Relaxed crystal structures

BaSrTe2 (R-3m), relaxed in r2SCAN+rVV10:
{"group": "R-3m", "cell": {"a": 4.836, "c": 23.716}, "sites": [["Ba", "3a", 0, 0, 0], ["Sr", "3b", 0, 0, 0.5], ["Te", "6c", 0, 0, 0.2457]]}

NaYTe2 (R-3m), relaxed in r2SCAN+rVV10:
{"group": "R-3m", "cell": {"a": 4.397, "c": 22.29}, "sites": [["Na", "3a", 0, 0, 0], ["Y", "3b", 0, 0, 0.5], ["Te", "6c", 0, 0, 0.2452]]}

NaLuTe2 (R-3m), relaxed in r2SCAN+rVV10:
{"group": "R-3m", "cell": {"a": 4.321, "c": 22.285}, "sites": [["Na", "3a", 0, 0, 0], ["Lu", "3b", 0, 0, 0.5], ["Te", "6c", 0, 0, 0.2435]]}

NaLaTe2 (R-3m), relaxed in r2SCAN+rVV10:
{"group": "R-3m", "cell": {"a": 4.619, "c": 22.17}, "sites": [["Na", "3a", 0, 0, 0], ["La", "3b", 0, 0, 0.5], ["Te", "6c", 0, 0, 0.2486]]}

NaPrTe2 (R-3m), relaxed in r2SCAN+rVV10:
{"group": "R-3m", "cell": {"a": 4.548, "c": 22.324}, "sites": [["Na", "3a", 0, 0, 0], ["Pr", "3b", 0, 0, 0.5], ["Te", "6c", 0, 0, 0.2483]]}

NaAcTe2 (R-3m), relaxed in r2SCAN+rVV10:
{"group": "R-3m", "cell": {"a": 4.748, "c": 22.317}, "sites": [["Na", "3a", 0, 0, 0], ["Ac", "3b", 0, 0, 0.5], ["Te", "6c", 0, 0, 0.2511]]}

NaPrTe2 (Fd-3m), relaxed in r2SCAN+rVV10:
{"group": "Fd-3m", "origin": 2, "cell": {"a": 12.869}, "sites": [["Na", "16c", 0, 0, 0], ["Pr", "16d", 0.5, 0.5, 0.5], ["Te", "32e", 0.2516, 0.2516, 0.2516]]}

NaPrTe2 (I41/amd), relaxed in r2SCAN+rVV10:
{"group": "I4_1/amd", "origin": 1, "cell": {"a": 6.384, "c": 13.003}, "sites": [["Pr", "4a", 0, 0, 0], ["Na", "4b", 0, 0, 0.5], ["Te", "8e", 0, 0, 0.2443]]}
